Relaxed structures: amorphous SiO2/HfO2 with an oxide layer of 75% Be and 25% La

Each slab has the added oxide between SiO2 below and HfO2 above. Learned potentials melted, quenched and relaxed it. DFT then relaxed only its middle, for up to 12 steps.

A slab (Be6Hf24La2O105Si24), relaxed in r2SCAN:
161
Lattice="10.5 0 0 0 10.5 0 0 0 28" pbc="T T F"
O 7.549 8.555 5.115
O 9.002 6.321 5.296
O 10.416 8.448 5.251
O 5.518 10.246 5.459
O 6.22 2.295 5.646
Si 8.935 7.883 5.656
O 3.552 1.296 5.756
O 8.865 1.651 5.839
O 2.024 6.709 5.908
O 2.268 9.375 5.868
O 0.997 1.225 5.985
Si 5.123 1.172 6.136
O 8.237 4.099 6.106
O 0.493 4.634 6.054
Si 1.264 8.144 6.155
Si 6.49 9.203 6.194
Si 9.44 5.14 6.324
Si 2.34 0.419 6.39
Si 7.66 2.62 6.358
Si 10.136 1.412 6.809
Si 1.809 5.321 6.775
O 5.609 8.139 7.049
O 3.163 4.462 7.077
O 7.305 10.165 7.242
O 8.773 8.165 7.264
O 9.89 0.076 7.688
O 0.75 8.021 7.704
O 5.156 1.197 7.774
O 10.246 2.674 7.838
O 9.471 5.821 7.802
O 2.434 0.303 8
O 7.465 2.416 7.962
Si 8.641 9.618 7.966
O 1.423 5.681 8.328
O 5.323 3.706 8.474
Si 4.047 4.688 8.469
O 4.529 6.225 8.48
Si 0.167 6.698 8.5
Si 5.025 7.752 8.525
Si 6.013 2.256 8.671
O 3.753 8.69 8.941
Si 2.897 10.031 9.325
Si 10.203 2.848 9.456
O 6.263 7.832 9.547
O 8.409 9.389 9.558
O 3.277 4.37 9.83
O 1.247 2.678 9.934
O 9.639 4.274 9.926
O 10.466 6.851 10.067
O 6.248 1.8 10.184
O 1.598 9.636 10.249
O 3.693 0.617 10.252
O 9.378 1.769 10.347
Si 7.252 8.694 10.468
O 6.894 4.793 10.618
Be 8.34 4.721 10.699
Si 2.182 3.686 10.764
Be 10.421 5.482 10.844
O 6.338 9.83 11.149
Be 5.945 5.558 11.403
Si 6.361 0.893 11.511
O 1.34 4.881 11.465
O 4.675 6.312 11.627
O 7.877 7.812 11.659
Si 3.537 1.237 11.753
O 3.025 2.777 11.824
Si 1.196 9.912 11.796
Si 9.334 1.426 11.936
O 9.153 5.474 11.879
O 10.24 0.066 12.108
O 7.758 1.179 12.291
O 5.025 1.177 12.415
La 2.8 6.551 12.444
O 2.383 0.338 12.474
Si 8.293 6.596 12.622
O 1.245 8.527 12.629
O 9.904 2.509 13.01
O 6.857 5.822 13.071
O 9.055 7.106 13.931
Be 1.34 8.639 14.148
O 4.426 5.473 14.363
Si 5.919 6.159 14.359
O 5.751 7.783 14.484
O 1.42 5.349 14.728
O 2.673 8.081 14.687
Hf 9.869 2.802 14.994
O 0.199 8.725 15.194
O 8.497 1.519 15.313
Hf 10.237 6.524 15.398
O 9.192 4.722 15.469
O 0.528 1.145 15.609
Hf 9.396 10.261 15.718
Hf 3.06 5.373 15.84
O 6.712 5.88 15.781
Hf 6.224 8.015 16.362
Be 8.14 5.431 16.495
O 7.731 9.3 16.478
Hf 2.89 8.551 16.573
O 4.212 6.862 16.809
O 3.566 3.788 16.855
O 1.503 6.75 16.869
O 8.989 6.845 16.946
O 4.777 9.361 16.981
O 0.035 3.104 17.145
O 2.393 10.292 17.434
O 9.879 10.334 17.606
Hf 0.89 1.248 17.676
O 7.893 4.543 17.96
O 6.552 6.948 18.191
Be 6.735 5.397 18.453
O 2.872 8.115 18.728
La 8.566 8.578 18.702
O 2.553 1.877 18.78
Hf 3.79 3.407 18.801
Hf 9.51 3.606 18.762
Hf 4.037 10.433 18.798
Hf 1.342 6.726 18.854
Hf 4.531 6.893 18.892
O 2.918 5.379 18.988
O 5.079 1.604 19.174
O 10.344 1.822 19.337
O 5.453 4.972 19.251
O 0.103 5.14 19.317
O 0.198 8.302 19.333
O 5.264 8.804 19.416
O 3.985 3.379 20.981
O 9.237 3.382 20.971
O 3.986 6.876 20.98
O 9.238 6.875 20.97
O 3.99 10.376 20.979
O 9.241 10.374 20.97
O 1.265 3.37 21.172
O 6.512 3.375 21.176
O 1.265 6.87 21.175
O 6.514 6.873 21.176
O 1.267 10.371 21.169
O 6.515 10.373 21.171
Hf 0.155 1.62 21.455
Hf 5.402 1.623 21.464
Hf 0.151 5.121 21.458
Hf 5.4 5.125 21.466
Hf 0.154 8.62 21.455
Hf 5.403 8.624 21.464
Hf 2.735 3.37 22.565
Hf 7.99 3.374 22.558
Hf 2.737 6.87 22.565
Hf 7.991 6.872 22.559
Hf 2.737 10.37 22.562
Hf 7.991 10.372 22.556
O 4.033 1.623 22.936
O 9.285 1.626 22.924
O 4.03 5.125 22.939
O 9.283 5.126 22.932
O 4.032 8.622 22.936
O 9.285 8.622 22.927
O 1.59 1.619 22.986
O 6.845 1.623 22.986
O 1.589 5.118 22.988
O 6.843 5.123 22.989
O 1.59 8.622 22.986
O 6.844 8.625 22.987

A slab (Be6Hf24La2O105Si24), relaxed in r2SCAN:
161
Lattice="10.5 0 0 0 10.5 0 0 0 28" pbc="T T F"
O 5.884 4.93 5.276
O 6.747 2.186 5.362
O 7.482 9.965 5.428
O 4.007 6.961 5.56
O 6.456 7.503 5.574
O 4.28 2.982 5.725
O 2.395 1.121 5.844
O 2.08 8.963 5.768
Si 5.82 3.424 5.932
O 1.711 3.65 5.928
O 1.597 6.34 5.897
Si 5.43 6.338 6.003
Si 7.099 0.85 6.229
Si 2.645 7.499 6.25
Si 7.484 8.54 6.24
O 9.919 5.189 6.347
O 8.898 7.745 6.287
Si 2.865 2.581 6.365
Si 1.023 4.974 6.539
Si 1.762 10.338 6.599
O 0.201 0.15 6.928
O 5.765 0.5 7.128
O 8.332 1.097 7.248
Si 9.241 6.435 7.177
O 6.34 3.605 7.473
O 5.428 6.012 7.618
O 7.07 8.876 7.788
O 7.943 5.783 7.868
O 2.886 7.628 7.854
O 3.097 2.569 7.964
O 2.472 10.2 8.042
Si 9.657 0.679 8.059
O 1.308 4.886 8.141
Si 6.574 5.019 8.255
O 10.321 6.966 8.298
Si 6.027 9.979 8.379
Si 3.154 8.936 8.776
O 10.076 2.051 8.853
Si 2.36 3.789 8.88
O 4.735 9.194 8.906
O 9.471 9.99 9.068
Be 8.43 9.132 9.605
O 6.348 4.634 9.748
O 6.961 10.236 9.747
O 3.535 4.428 9.821
Si 9.941 6.753 9.922
O 1.493 3.172 10.062
O 9.329 5.246 10.197
O 2.492 9.094 10.245
Si 0.281 2.166 10.312
O 8.842 7.869 10.402
O 0.847 6.774 10.787
O 0.673 0.826 11.047
O 5.267 1.048 11.155
Si 6.589 0.149 11.344
Si 6.398 4.883 11.318
O 9.863 2.954 11.435
Si 3.561 4.048 11.421
Si 9.103 4.383 11.57
O 6.787 6.394 11.554
O 3.282 2.543 11.92
O 7.557 3.905 11.887
Si 2.494 9.198 11.871
O 5.018 4.446 11.993
Si 1.879 6.539 11.993
O 7.805 0.861 12.071
O 3.049 7.647 12.112
O 6.304 9.226 12.074
O 2.519 5.059 12.174
Si 4.231 1.299 12.407
O 3.347 10.423 12.472
O 9.457 5.338 12.775
Hf 7.357 7.771 12.786
O 1.134 9.184 12.817
La 9.895 0.609 12.868
O 1.161 6.606 13.479
O 8.989 8.764 13.471
O 5.047 1.639 13.729
Be 10.354 5.436 13.976
O 6.381 7.004 14.282
Hf 0.148 8.211 14.4
O 0.826 4.341 14.523
O 9.361 2.149 14.631
La 6.899 2.591 14.721
O 4.432 5.09 14.944
O 3.814 7.423 14.944
Hf 2.451 5.62 14.957
O 9.719 6.496 15.039
Si 5.171 6.546 15.248
O 0.216 9.966 15.487
Be 2.912 8.373 15.689
Be 1.72 0.22 15.81
O 1.927 1.761 15.792
Hf 0.196 2.808 15.865
O 1.61 7.494 15.985
O 2.895 9.8 16.115
O 7.46 4.65 16.22
O 7.434 0.716 16.304
O 2.234 4.494 16.534
O 5.632 2.637 16.622
Hf 8.824 6.05 16.791
O 5.63 6.774 16.78
O 8.286 8.176 16.76
Hf 9.035 10.203 16.969
Hf 3.542 2.85 17.075
O 10.024 4.277 17.069
O 10.184 1.406 17.478
Be 3.687 10.066 17.58
O 5.218 9.47 17.666
O 4.106 1.098 17.823
Hf 6.161 0.987 17.934
O 4.447 4.327 18.01
Hf 6.359 4.343 17.953
Hf 6.586 8.103 18.01
O 10.328 6.54 18.069
Hf 1.2 8.085 18.149
Hf 1.13 4.811 18.219
O 10.396 9.662 18.424
O 7.484 6.164 18.51
O 7.274 2.671 18.61
O 2.126 2.963 18.56
O 2.315 6.39 18.61
O 2.559 9.524 18.599
O 7.618 9.929 18.554
Be 0.31 0.683 18.747
O 1.052 1.019 20.219
O 6.303 1.017 20.221
O 1.048 4.507 20.23
O 6.299 4.506 20.223
O 1.05 8.005 20.219
O 6.301 8.007 20.217
O 3.576 1.01 20.41
O 8.826 1.013 20.418
O 3.573 4.505 20.423
O 8.824 4.51 20.426
O 3.572 8.003 20.408
O 8.823 8.011 20.414
Hf 2.456 2.757 20.709
Hf 7.708 2.76 20.711
Hf 2.456 6.254 20.709
Hf 7.708 6.259 20.706
Hf 2.461 9.757 20.696
Hf 7.711 9.761 20.705
Hf 5.042 1.006 21.801
Hf 10.296 1.01 21.804
Hf 5.044 4.504 21.806
Hf 10.292 4.509 21.813
Hf 5.041 8.004 21.796
Hf 10.292 8.01 21.802
O 1.084 2.756 22.183
O 3.893 2.752 22.235
O 6.332 2.758 22.18
O 9.145 2.759 22.24
O 1.083 6.261 22.18
O 3.894 6.259 22.232
O 6.332 6.258 22.173
O 9.143 6.264 22.234
O 1.084 9.761 22.164
O 3.893 9.754 22.222
O 6.332 9.758 22.168
O 9.145 9.76 22.232

A slab (Be6Hf24La2O105Si24), relaxed in r2SCAN:
161
Lattice="10.5 0 0 0 10.5 0 0 0 28" pbc="T T F"
O 0.84 8.941 5.168
O 9.098 7.178 5.41
O 3.725 9.862 5.431
O 5.346 7.885 5.487
O 6.382 10.398 5.621
O 1.665 0.791 5.734
O 8.989 4.465 5.672
O 8.192 1.866 5.827
O 2.261 3.598 5.899
O 4.191 5.452 5.863
O 6.791 5.821 5.887
Si 9.937 8.491 5.947
Si 2.143 9.735 5.872
O 8.937 9.77 6.036
Si 5.168 9.394 6.054
Si 8.383 5.905 6.156
Si 7.77 0.373 6.335
Si 5.375 6.476 6.285
Si 1.586 2.216 6.497
Si 9.028 3.075 6.524
O 0.037 2.566 6.702
Si 2.922 4.879 6.691
O 1.899 6.135 6.929
O 2.336 8.826 7.233
O 10.449 7.977 7.401
Si 1.474 7.513 7.709
O 5.347 9.317 7.683
O 8.534 5.994 7.782
O 7.542 0.557 7.931
O 2.355 1.893 7.883
O 5.153 6.781 7.882
O 8.458 3.424 8.022
O 3.437 4.273 8.121
O 10.233 0.845 8.832
Si 5.214 8.133 8.797
Si 2.932 2.97 8.936
Si 8.52 4.809 8.892
Si 8.63 0.642 9.197
O 1.633 7.551 9.328
O 9.95 4.921 9.693
O 6.52 7.977 9.688
O 3.978 8.473 9.78
O 4.17 2.493 9.873
O 8.515 9.682 9.851
O 1.933 10.236 9.922
Si 0.93 1.037 9.97
O 1.632 2.568 9.96
O 7.371 4.974 9.972
Si 2.428 8.7 10.199
O 8.344 1.726 10.392
O 4.757 4.956 10.593
Si 7.466 8.813 10.688
Si 6.305 4.879 11.144
Si 4.553 3.395 11.153
Si 10.479 4.732 11.206
O 1.588 4.962 11.346
O 0.153 0.964 11.395
O 8.378 7.688 11.374
Si 9.312 1.854 11.727
O 6.098 3.309 11.672
O 6.57 9.711 11.674
O 9.886 3.387 11.84
O 2.272 8.36 11.802
O 3.444 3.441 12.334
O 9.933 5.822 12.274
O 6.486 5.915 12.345
Si 2.562 4.793 12.627
Si 9.249 7.235 12.616
O 3.598 6.072 12.933
Be 3.35 7.853 12.935
O 4.887 8.156 12.93
O 8.678 1.473 13.116
Be 5.222 6.602 13.101
O 10.293 8.349 13.108
Be 1.3 8.385 13.083
Si 5.861 9.507 13.148
O 4.958 0.222 13.65
Be 7.129 5.848 13.866
O 8.339 6.904 13.925
O 1.829 4.759 14.075
O 2.379 8.048 14.215
O 7.056 9.174 14.17
Be 9.357 1.281 14.439
O 7.621 4.533 14.581
O 5.592 6.179 14.582
Hf 8.724 8.684 15.148
O 9.704 10.393 15.055
O 2.119 0.059 15.205
La 9.935 4.655 15.157
Hf 3.492 5.625 15.213
O 4.333 3.866 15.293
O 10.132 2.312 15.353
Be 2.212 9.044 15.419
La 4.19 1.279 15.493
O 10.173 7.38 15.767
Hf 6.212 4.53 15.983
Hf 0.639 0.835 16.363
O 6.657 2.689 16.59
O 2.114 2.143 16.847
O 2.248 5.741 16.803
O 4.741 5.96 16.881
O 1.888 8.691 16.902
O 7.676 8.838 16.867
O 7.271 5.994 16.969
O 4.617 9.147 17.021
Hf 0.687 7.027 17.433
O 9.998 5.221 17.458
Hf 5.905 7.638 17.461
O 10.048 10.469 17.819
O 4.663 1.327 17.887
Hf 6.335 2.303 18.478
O 4.637 3.794 18.549
Hf 3.203 9.037 18.49
Hf 3.035 2.298 18.603
Hf 3.511 5.546 18.611
Hf 8.448 5.794 18.597
O 9.689 7.588 18.631
Hf 8.614 9.418 18.596
O 4.538 7.42 18.913
O 2.322 0.372 19.028
O 7.261 0.506 19.018
O 7.369 4.044 19.041
O 2.122 4.082 19.102
O 2.036 7.351 19.052
O 7.21 7.533 19.071
O 3.306 2.228 20.724
O 8.555 2.239 20.715
O 3.308 5.734 20.722
O 8.558 5.725 20.715
O 3.304 9.23 20.723
O 8.552 9.227 20.715
O 0.78 2.233 20.91
O 6.028 2.232 20.91
O 0.783 5.733 20.915
O 6.031 5.731 20.908
O 0.778 9.232 20.909
O 6.027 9.232 20.911
Hf 1.898 0.482 21.206
Hf 7.144 0.482 21.198
Hf 1.9 3.982 21.206
Hf 7.151 3.982 21.201
Hf 1.899 7.483 21.208
Hf 7.147 7.482 21.198
Hf 4.566 2.23 22.306
Hf 9.813 2.231 22.299
Hf 4.568 5.73 22.304
Hf 9.812 5.729 22.301
Hf 4.562 9.23 22.306
Hf 9.811 9.23 22.299
O 0.461 0.481 22.728
O 3.271 0.48 22.677
O 5.714 0.482 22.73
O 8.521 0.483 22.664
O 0.465 3.98 22.73
O 3.277 3.983 22.676
O 5.718 3.981 22.728
O 8.524 3.984 22.677
O 0.463 7.483 22.731
O 3.274 7.483 22.679
O 5.717 7.48 22.727
O 8.522 7.479 22.667

A slab (Be6Hf24La2O105Si24), relaxed in r2SCAN:
161
Lattice="10.5 0 0 0 10.5 0 0 0 28" pbc="T T F"
O 9.739 0.756 5.079
O 1.187 9.284 5.209
O 9.006 8.667 5.407
O 8.738 3.546 5.506
O 8.251 6.157 5.49
Si 10.173 9.781 5.665
O 3.973 8.956 5.808
O 6.047 0.08 5.924
O 2.245 6.961 5.866
Si 9.345 2.083 5.989
O 5.645 2.652 6.015
O 3.972 4.904 6.015
O 6.487 8.022 6.077
Si 2.411 8.58 6.08
Si 8.047 7.609 6.204
Si 8.325 4.835 6.427
O 3.032 2.526 6.533
Si 5.438 9.182 6.483
Si 4.377 3.445 6.647
Si 6.451 1.424 6.727
O 0.265 2.458 6.656
O 8.058 1.578 6.85
Si 2.793 5.747 6.794
Si 1.647 2.975 7.288
O 1.712 4.614 7.266
O 6.914 4.845 7.274
O 10.213 9.863 7.286
O 9.506 5.06 7.54
O 2.159 9.079 7.616
O 8.411 7.379 7.813
O 3.34 6.514 8.106
O 5.422 9.258 8.126
O 4.755 3.789 8.207
O 0.404 7.352 8.209
Si 0.667 8.96 8.23
O 5.941 1.275 8.26
Si 9.608 6.411 8.438
O 1.731 2.239 8.717
Si 6.05 4.673 8.655
Si 5.583 10.481 9.213
O 5.431 5.962 9.506
O 9.626 2.862 9.641
Si 3.79 6.408 9.618
O 7.105 3.987 9.702
O 0.555 9.397 9.761
Si 0.683 2.436 9.997
O 9.67 6.125 9.989
O 4.215 10.353 10.089
O 3.61 7.816 10.299
O 3.133 5.173 10.358
O 6.722 10.495 10.36
Si 8.352 3.328 10.568
O 0.784 1.157 10.939
O 1.146 3.686 10.881
O 7.381 6.856 10.933
Be 6.028 6.309 11.003
Si 3.776 9.198 11.151
Si 0.846 10.062 11.218
Si 8.732 6.159 11.294
O 7.911 2.068 11.419
Si 2.333 4.503 11.573
Si 6.767 0.936 11.733
O 8.746 4.527 11.666
O 2.341 9.643 11.722
O 5.384 1.709 11.978
O 5.109 6.22 12.164
O 4.849 8.832 12.325
O 10.302 9.672 12.352
O 3.24 3.513 12.49
O 1.622 5.555 12.545
O 9.421 6.831 12.588
Be 4.576 2.609 12.813
O 7.295 0.018 12.938
Si 5.137 7.452 13.214
Hf 10.44 5.376 13.551
O 6.75 7.418 13.841
La 8.733 9.21 13.806
Be 3.183 3.655 14.082
O 4.497 2.943 14.349
O 0 3.439 14.335
O 4.089 7.357 14.401
O 7.098 2.777 14.469
O 8.569 5.169 14.722
Si 7.35 6.319 14.959
O 0.463 6.44 15.088
O 2.338 4.258 15.163
Hf 8.767 2.845 15.313
Be 0.978 3.755 15.526
O 6.065 5.524 15.466
O 9.024 0.882 15.743
Hf 5.756 3.535 15.78
O 8.285 7.25 15.929
La 3.013 6.423 16.117
Hf 9.821 6.056 16.714
O 3.893 9.889 16.69
O 0.091 4.082 16.82
O 7.699 3.567 16.89
O 5.219 2.055 17.041
O 4.438 4.582 17.307
O 7.275 9.37 17.263
O 0.454 9.761 17.434
O 1.034 6.832 17.535
Hf 8.95 0.139 17.618
Hf 5.531 0.078 17.681
O 1.884 2 17.656
Hf 2.428 0.074 17.753
Be 5.039 5.876 18.098
O 3.984 7.003 18.244
O 7.227 1.073 18.43
O 6.464 6.313 18.425
O 9.238 7.005 18.423
O 9.616 1.775 18.517
Hf 4.029 2.968 18.645
Hf 0.546 3.179 18.691
Hf 7.415 7.907 18.741
O 3.979 0.904 18.814
Hf 7.681 2.977 18.821
Hf 0.432 8.228 18.8
O 5.556 9.082 19.229
O 2.319 9.154 19.246
O 5.822 3.682 19.326
O 2.328 3.989 19.299
O 9.302 4.168 19.3
Be 4.19 8.084 19.3
O 9.199 9.349 19.294
O 0.522 2.781 20.931
O 4.046 2.782 20.933
O 7.534 2.779 20.936
O 0.536 8.032 20.929
O 4.056 8.034 20.926
O 7.546 8.031 20.931
O 0.537 0.06 21.122
O 4.042 0.061 21.12
O 7.54 0.061 21.129
O 0.539 5.307 21.129
O 4.044 5.309 21.13
O 7.54 5.31 21.135
Hf 2.289 4.201 21.413
Hf 5.792 4.196 21.422
Hf 9.286 4.195 21.42
Hf 5.793 9.446 21.41
Hf 9.288 9.446 21.413
Hf 2.291 9.45 21.406
Hf 0.533 1.533 22.514
Hf 4.038 1.532 22.515
Hf 7.536 1.533 22.522
Hf 0.542 6.785 22.515
Hf 4.047 6.787 22.514
Hf 7.545 6.787 22.521
O 2.287 0.392 22.932
O 5.784 0.386 22.937
O 9.289 0.387 22.939
O 2.281 2.831 22.881
O 5.786 2.829 22.899
O 9.28 2.83 22.897
O 2.293 5.645 22.938
O 5.792 5.641 22.946
O 9.295 5.639 22.943
O 2.297 8.085 22.878
O 5.797 8.083 22.889
O 9.293 8.082 22.892

A slab (Be6Hf24La2O105Si24), relaxed in r2SCAN:
161
Lattice="10.5 0 0 0 10.5 0 0 0 28" pbc="T T F"
O 8.508 2.124 5.307
O 8 7.351 5.318
O 0.157 7.94 5.274
O 2.84 7.321 5.357
O 0.565 1.267 5.461
O 5.884 2.443 5.546
O 5.411 6.386 5.522
O 2.162 9.77 5.471
O 3.276 1.653 5.678
O 7.429 4.682 5.675
O 9.048 9.944 5.673
Si 9.534 1 5.94
Si 1.643 8.293 5.854
Si 9.2 8.319 5.924
Si 7.337 3.072 5.98
Si 6.974 6.236 5.993
Si 1.981 0.748 6.087
Si 3.934 6.487 6.216
O 3.195 5.057 6.441
Si 4.66 1.943 6.496
O 4.979 0.571 7.312
O 9.583 1.3 7.543
O 9.196 7.953 7.527
O 1.437 8.235 7.451
O 7.467 2.858 7.588
O 4.41 3.12 7.585
O 7.012 6.582 7.595
O 1.915 0.639 7.732
Si 3.121 4.091 7.729
O 4.149 7.168 7.658
O 1.792 3.168 7.861
O 7.395 0.229 8.158
Si 8.22 1.629 8.346
Si 5.835 0.018 8.565
Si 8.152 7.243 8.555
Si 1.863 1.843 8.824
O 5.244 9.097 8.958
Si 4.449 7.673 9.12
Si 1.527 8.366 9.105
O 3.383 4.815 9.189
O 8.69 5.876 9.255
O 3.157 1.647 9.71
O 2.915 7.75 9.706
O 0.608 1.681 9.806
O 8.024 8.291 9.825
O 1.626 9.831 9.781
O 5.629 0.969 9.934
O 8.541 1.781 9.895
O 5.462 6.774 9.926
O 0.164 7.83 9.894
Si 0.727 0.322 10.662
Si 4.376 1.65 10.739
Si 9.422 8.521 10.731
Si 3.444 4.464 10.803
Si 8.587 5.312 10.763
O 9.781 10.108 10.899
O 7.901 3.88 10.968
Be 6.408 7.156 10.988
O 4.514 3.233 11.104
O 1.915 3.942 11.079
Si 8.651 2.504 11.329
O 10.094 5.36 11.331
O 7.541 6.249 11.562
O 3.875 5.657 11.832
O 10.12 2.916 11.996
Si 0.609 4.269 12.002
O 1.348 0.542 12.117
O 4.08 0.735 12.073
O 6.073 7.969 12.269
O 9.085 8.113 12.254
O 8.013 1.571 12.498
Be 2.732 0.287 12.736
Be 7.738 7.314 12.731
O 1.2 4.896 13.336
Hf 4.632 6.795 13.272
La 6.24 10.338 13.353
Be 8.577 2.351 13.808
La 10.279 10.068 13.886
O 2.632 7.253 14.019
O 2.437 9.929 14.006
O 7.973 3.685 14.077
Be 1.349 6.21 14.076
O 7.31 6.734 14.153
O 4.668 8.585 14.354
O 8.111 9.351 14.478
O 9.493 1.562 14.682
O 4.943 5.416 14.704
Si 3.103 8.692 14.802
O 5.58 1.178 14.958
Hf 6.987 4.922 15.042
O 0.193 6.481 15.111
Hf 7.984 7.888 15.821
Be 9.987 1.376 16.079
O 10.451 3.894 16.224
Si 0.594 5.396 16.233
O 0.191 10.48 16.163
O 2.211 5.435 16.27
O 2.873 8.762 16.392
Hf 4.063 4.865 16.524
O 6.059 3.833 16.566
O 7.783 5.863 16.599
Hf 5.426 1.875 16.72
O 3.478 2.934 16.697
O 6.574 8.619 16.844
O 9.554 8.321 17.006
O 9.677 1.703 17.607
O 6.866 0.958 17.674
O 4.136 0.644 17.819
O 0.085 5.71 17.791
O 4.937 5.912 17.874
Hf 10.291 10.293 18.091
Hf 9.983 3.57 18.164
Hf 2.968 9.517 18.231
O 1.644 0.618 18.413
Hf 6.726 5.217 18.428
Hf 2.972 2.274 18.547
Hf 6.519 9.742 18.459
Hf 9.746 7.27 18.662
O 8.136 3.771 18.906
O 1.031 8.687 18.887
O 4.66 3.251 18.979
O 1.303 3.372 18.951
O 7.975 6.604 19.001
O 4.708 8.884 18.991
O 8.43 9.236 18.985
O 2.971 4.996 20.606
O 6.468 5.002 20.604
O 9.97 4.997 20.602
O 2.972 10.244 20.605
O 9.966 10.247 20.603
O 6.469 10.252 20.602
O 2.969 2.467 20.798
O 6.468 2.474 20.796
O 9.97 2.47 20.798
O 2.969 7.717 20.799
O 6.469 7.724 20.803
O 9.969 7.72 20.793
Hf 1.22 3.584 21.088
Hf 4.718 3.587 21.087
Hf 8.22 3.588 21.085
Hf 1.22 8.833 21.085
Hf 4.718 8.836 21.09
Hf 8.22 8.838 21.086
Hf 2.968 0.998 22.19
Hf 6.468 1.001 22.186
Hf 9.968 0.999 22.188
Hf 2.968 6.247 22.191
Hf 9.969 6.25 22.185
Hf 6.468 6.251 22.191
O 1.219 2.145 22.617
O 4.718 2.147 22.614
O 8.218 2.148 22.611
O 1.219 4.954 22.559
O 4.72 4.955 22.562
O 8.219 4.956 22.559
O 1.216 7.396 22.614
O 4.717 7.397 22.618
O 8.222 7.398 22.613
O 1.217 10.203 22.556
O 4.72 10.205 22.563
O 8.219 10.206 22.561

A slab (Be6Hf24La2O105Si24), relaxed in r2SCAN:
161
Lattice="10.5 0 0 0 10.5 0 0 0 29" pbc="T T F"
O 2.934 7.616 5.482
O 2.021 5.082 5.636
O 2.283 10.496 5.85
O 10.009 3.853 6.001
O 4.697 5.555 6.04
Si 3.159 6.142 6.166
O 1.854 2.555 6.256
O 7.084 4.106 6.257
Si 1.091 3.98 6.434
Si 2.674 8.983 6.364
O 6.705 0.15 6.615
Si 2.622 1.268 6.834
O 4.266 1.364 6.822
Si 8.585 3.684 6.847
O 9.384 10.019 6.811
Si 6.032 5.204 6.93
O 4.204 9.258 6.942
Si 5.177 0.056 7.221
O 8.49 2.088 7.191
O 6.965 6.523 7.184
O 1.292 8.655 7.196
Si 8.154 0.487 7.342
O 9.471 7.399 7.414
Si 10.236 8.835 7.607
O 2.877 6.383 7.753
O 1.141 4.42 8
O 8.774 4.814 8.028
Si 8.352 6.4 8.046
O 2.164 1.002 8.394
O 5.543 4.683 8.404
Si 2.068 5.465 8.817
O 5.476 10.496 8.784
O 8.065 0.122 8.92
O 10.206 9.215 9.187
O 8.018 6.925 9.522
O 3.245 4.744 9.698
Si 4.844 5.096 9.812
O 1.033 6.173 9.883
Si 2.501 0.757 9.971
Si 9.12 10.136 9.997
O 4.968 6.683 10.13
Si 5.314 0.119 10.385
O 3.986 1.062 10.472
O 2.139 9.734 10.463
O 9.567 0.993 10.748
O 1.546 1.756 10.809
O 5.644 4.313 10.971
Si 8.204 7.54 10.979
O 5.061 9.128 10.984
O 6.505 0.809 11.145
O 8.533 9.105 11.075
Si 0.534 6.4 11.41
Si 5.263 7.601 11.445
Si 0.326 1.256 11.725
O 9.412 6.669 11.661
O 6.872 7.394 11.858
O 1.232 7.732 11.974
Si 1.766 9.274 11.987
Be 7.215 1.426 12.274
O 0.728 5.084 12.34
Si 6.09 4.035 12.504
O 0.564 10.323 12.464
O 7.327 2.957 12.59
O 4.453 7.143 12.741
O 0.069 2.429 12.775
O 2.891 9.458 13.077
O 4.769 3.298 13.155
Si 0.38 3.891 13.416
O 6.547 5.289 13.401
O 7.803 0.766 13.567
O 9.388 4.111 14.06
Be 7.462 9.858 14.107
La 8.556 6.342 14.293
O 8.649 8.867 14.327
O 1.574 3.864 14.468
Be 2.585 9.159 14.501
Hf 8.201 2.489 14.615
O 4.231 1.167 14.655
Si 4.829 2.694 14.657
O 6.07 9.511 14.68
La 5.105 6.952 14.852
Be 2.779 4.551 15.001
O 1.191 8.689 15.028
O 6.329 2.622 15.205
Si 4.851 10.317 15.397
O 9.646 1.355 15.517
O 3.735 9.12 15.524
Hf 9.928 9.798 15.531
O 4.059 3.85 15.561
O 2.902 5.995 15.648
O 10.292 5.634 15.914
O 7.074 5.825 15.896
Hf 1.138 7.076 16.28
Be 0.351 4.506 16.829
O 9.898 8.111 16.753
O 8.359 10.194 16.839
O 5.135 0.402 16.883
O 8.189 3.128 16.867
O 0.188 3.152 17.544
O 0.303 0.157 17.568
Hf 7.382 4.833 17.603
Hf 3.699 5.022 17.591
O 4.942 6.589 17.648
Hf 9.306 1.557 17.687
O 1.445 5.28 17.71
O 3.024 3.079 17.828
O 2.11 7.639 17.952
Hf 3.919 1.292 18.145
O 7.702 6.928 18.244
Hf 8.648 8.829 18.262
O 2.811 10.13 18.336
O 5.666 4.092 18.382
Be 3.164 8.654 18.404
O 6.642 9.199 18.915
Hf 1.398 3.443 19.191
Hf 5.969 7.326 19.279
O 8.532 0.264 19.356
O 10.487 8.455 19.367
Hf 0.997 10.493 19.436
O 2.983 5.167 19.541
O 8.052 4.473 19.586
Hf 1.166 6.699 19.559
O 3.963 8.194 19.63
O 5.152 1.408 19.681
O 2.451 1.649 19.712
O 10.457 1.82 19.7
O 0.17 5.043 19.93
Hf 6.407 3.739 20.443
Hf 6.544 0.026 20.479
O 5.524 5.709 20.599
O 7.988 6.978 20.911
O 7.35 2.042 21.007
O 5.947 8.371 21.157
O 2.42 10.179 21.155
O 2.055 3.535 21.28
O 2.274 6.795 21.295
O 10.431 10.154 21.279
Hf 3.631 1.543 21.417
Hf 9.27 5.223 21.535
O 10.317 7.013 21.533
Hf 9.237 1.4 21.569
O 4.68 3.361 21.57
Hf 3.574 5.155 21.595
Hf 3.862 8.579 21.604
O 4.858 0.003 21.842
O 9.926 3.318 21.774
Hf 8.933 8.522 21.94
O 7.93 10.316 21.938
O 7.361 4.735 22.314
Hf 6.488 6.599 22.393
O 4.492 6.746 22.655
Hf 1.238 10.252 22.868
Hf 1.062 3.367 22.974
Hf 1.177 6.905 22.994
O 2.451 1.584 23.08
O 2.531 8.631 23.234
O 10.446 1.402 23.262
O 2.443 5.01 23.303
O 10.467 5.193 23.315
O 7.763 7.726 23.345
O 0.004 8.663 23.419
